Relaxed crystal structures

NbPd6Au5 (Cmmm), relaxed in r2SCAN:
{"group": "Cmmm", "cell": {"a": 4.059, "b": 12.223, "c": 7.783}, "sites": [["Nb", "2a", 0, 0, 0], ["Pd", "4l", 0, 0.5, 0.2377], ["Pd", "8n", 0, 0.1622, 0.2444], ["Au", "2d", 0, 0, 0.5], ["Au", "4i", 0, 0.334, 0], ["Au", "4j", 0, 0.334, 0.5]]}

HfPd4Au4 (I4/mmm), relaxed in r2SCAN:
{"group": "I4/mmm", "cell": {"a": 8.716, "c": 3.904}, "sites": [["Hf", "2a", 0, 0, 0], ["Pd", "8h", 0.3389, 0.3389, 0], ["Au", "8i", 0.3293, 0, 0]]}

Pd7Au4Hg (P-1), relaxed in r2SCAN:
{"group": "P-1", "cell": {"a": 4.91, "b": 5.658, "c": 7.536, "alpha": 101.83, "beta": 108.46, "gamma": 89.82}, "sites": [["Pd", "1a", 0, 0, 0], ["Pd", "2i", 0.1679, 0.4183, 0.6679], ["Pd", "2i", 0.334, 0.8313, 0.3329], ["Pd", "2i", 0.4996, 0.7517, -0.0001], ["Au", "2i", 0.1678, 0.9214, 0.6691], ["Au", "2i", 0.3358, 0.33, 0.3354], ["Hg", "1c", 0, 0.5, 0]]}
